Relaxed point defects in AgHg2GaTe4 (I-42m)

Each is one defect in a periodic cell, named by the atoms that it adds and removes. Nearby atoms may have rearranged, and its site needn't be the most stable one. Unless it was free, the lattice is the bulk crystal's, which may come from another functional.

One interstitial H atom (Ag6Ga6HHg12Te24, charge +1), loosely relaxed in r2SCAN:
49
Lattice="3.2318 -9.6955 -6.3265 3.2318 9.6955 -6.3265 9.6955 -3.2318 6.3265" pbc="T T T"
Hg 6.463 -3.245 -9.516
Te 7.766 1.336 -8.124
Te 8.019 -4.912 -7.833
Te 4.894 -1.564 -7.847
Te 11.379 -1.593 -7.824
Te 4.873 4.932 -7.822
H 8.741 2.334 -7.091
Ga 6.46 -6.463 -6.371
Ag 9.682 -3.253 -6.354
Ga 6.391 -0.066 -6.275
Ag 3.24 3.234 -6.332
Te 8.049 -7.977 -4.896
Te 4.954 -4.872 -4.894
Te 11.391 -4.901 -4.887
Te 8.031 -1.563 -4.877
Te 14.448 -1.566 -4.918
Te 11.373 1.505 -4.862
Te 4.902 1.556 -4.855
Te 7.967 4.905 -4.863
Te 4.904 7.992 -4.9
Hg 3.051 -6.243 -3.381
Hg 6.649 -9.824 -3.336
Hg 9.751 -6.467 -3.196
Hg 6.449 -3.189 -3.164
Hg 12.905 -3.22 -3.184
Hg 3.203 0.001 -3.179
Hg 9.655 -0.01 -3.153
Hg 6.458 3.192 -3.144
Te 8.222 -4.718 -1.56
Te 11.265 -8.142 -1.507
Te 4.792 -1.649 -1.494
Te 11.277 -1.646 -1.498
Te 1.67 1.687 -1.503
Te 8.157 1.686 -1.478
Te 11.256 4.798 -1.503
Ga 9.691 -9.686 -0.07
Ga 3.242 -3.222 -0.059
Ag 12.922 -6.464 -0.026
Ga 9.739 -3.196 -0.021
Ag 6.479 0.006 -0.016
Ga 9.721 3.244 -0.017
Ag 6.767 -6.162 0.247
Te 11.257 -4.785 1.445
Te 8.153 -1.679 1.447
Te 11.256 1.678 1.452
Hg 9.67 -6.432 3.116
Hg 6.482 -3.245 3.109
Hg 9.698 0.001 3.125
Ag 9.708 -3.227 6.287

One interstitial H atom (Ag6Ga6HHg12Te24, charge -1), relaxed in r2SCAN:
49
Lattice="3.2318 -9.6955 -6.3265 3.2318 9.6955 -6.3265 9.6955 -3.2318 6.3265" pbc="T T T"
Hg 6.471 -3.181 -9.502
Te 11.452 -1.536 -7.873
Te 4.91 4.964 -7.869
Te 8.015 -4.906 -7.831
Te 4.911 -1.539 -7.804
Te 8.032 1.562 -7.84
Ag 9.712 -3.171 -6.448
Ga 6.487 0.02 -6.35
Ag 3.295 3.213 -6.427
Ga 6.494 -6.46 -6.315
Ag 9.63 3.219 -6.268
Ga 6.466 6.43 -6.324
Te 4.924 -4.894 -4.873
Te 11.359 -4.832 -4.879
Te 8.04 -1.551 -4.894
Te 14.503 -1.527 -4.907
Te 4.937 1.567 -4.874
Te 11.458 1.631 -4.85
Te 4.922 8.032 -4.878
Te 8.059 -7.958 -4.832
Te 8.077 5.012 -4.799
Hg 9.786 0.023 -3.273
Hg 6.513 -9.697 -3.202
Hg 3.219 -6.44 -3.187
Hg 6.465 -3.194 -3.186
Hg 12.98 -3.201 -3.196
Hg 3.238 0.02 -3.197
Hg 6.496 3.31 -3.22
Hg 9.657 -6.246 -3.122
Te 11.243 -8.143 -1.565
Te 8.101 1.605 -1.622
Te 4.754 -1.692 -1.494
Te 11.255 -1.676 -1.524
Te 8.068 -4.726 -1.396
Te 1.72 1.597 -1.381
Te 11.096 4.634 -1.331
Ag 12.896 -6.503 -0.064
Ag 6.423 0.003 -0.081
Ag 12.817 6.357 -0.091
Ga 9.7 -9.641 -0.034
Ga 9.698 -3.181 0.009
Ga 8.929 2.445 0.745
Te 11.273 -4.764 1.426
Te 8.189 -1.602 1.464
Te 11.345 1.637 1.459
H 8.027 1.553 1.669
Hg 9.899 -0.047 3.215
Hg 9.637 -6.188 3.257
Hg 6.79 -3.255 3.258
